Relaxed structures: K2TeAt6

In K2TeAt6, every At atom was replaced by Br or I. Each began in the structure of K2TeAt6, and the atoms and the lattice relaxed within its symmetry.

K2TeBr6 (I4/m), relaxed in HSE06 (VASP):
{"group": "I4/m", "cell": {"a": 7.588, "c": 11.154}, "sites": [["Br", "4e", 0, 0, 0.2422], ["Br", "8h", 0.1878, 0.3023, 0], ["K", "4d", 0, 0.5, 0.25], ["Te", "2a", 0, 0, 0]]}

K2TeBr6 (I4/m), relaxed in PBEsol (VASP):
{"group": "I4/m", "cell": {"a": 7.34, "c": 11.025}, "sites": [["Br", "4e", 0, 0, 0.2459], ["Br", "8h", 0.1887, 0.6976, 0.5], ["K", "4d", 0, 0.5, 0.25], ["Te", "2a", 0, 0, 0]]}

K2TeBr6 (I4/m), relaxed in r2SCAN (VASP):
{"group": "I4/m", "cell": {"a": 7.449, "c": 11.134}, "sites": [["Br", "4e", 0, 0, 0.2445], ["Br", "8h", 0.1915, 0.6944, 0.5], ["K", "4d", 0, 0.5, 0.25], ["Te", "2a", 0, 0, 0]]}

K2TeI6 (I4/m), relaxed in PBEsol (VASP):
{"group": "I4/m", "cell": {"a": 7.788, "c": 12.032}, "sites": [["I", "4e", 0, 0, 0.2442], ["I", "8h", 0.1791, 0.6992, 0.5], ["K", "4d", 0, 0.5, 0.25], ["Te", "2a", 0, 0, 0]]}

K2TeI6 (I4/m), relaxed in r2SCAN (VASP):
{"group": "I4/m", "cell": {"a": 8.008, "c": 12.174}, "sites": [["I", "4e", 0, 0, 0.2431], ["I", "8h", 0.1854, 0.6937, 0.5], ["K", "4d", 0, 0.5, 0.25], ["Te", "2a", 0, 0, 0]]}

K2TeI6 (I4/m), held on the lattice of K2TeAt6, relaxed in HSE06 (VASP):
{"group": "I4/m", "cell": {"a": 8.173, "c": 12.561}, "sites": [["I", "4e", 0, 0, 0.2345], ["I", "8h", 0.1855, 0.3082, 0], ["K", "4d", 0, 0.5, 0.25], ["Te", "2a", 0, 0, 0]]}

K2TeI6 (I4/m), held on the lattice of K2TeAt6, relaxed in PBEsol (VASP):
{"group": "I4/m", "cell": {"a": 7.889, "c": 12.473}, "sites": [["I", "4e", 0, 0, 0.2369], ["I", "8h", 0.1811, 0.6957, 0.5], ["K", "4d", 0, 0.5, 0.25], ["Te", "2a", 0, 0, 0]]}

K2TeI6 (I4/m), held on the lattice of K2TeAt6, relaxed in r2SCAN (VASP):
{"group": "I4/m", "cell": {"a": 8.134, "c": 12.615}, "sites": [["I", "4e", 0, 0, 0.236], ["I", "8h", 0.1877, 0.6893, 0.5], ["K", "4d", 0, 0.5, 0.25], ["Te", "2a", 0, 0, 0]]}
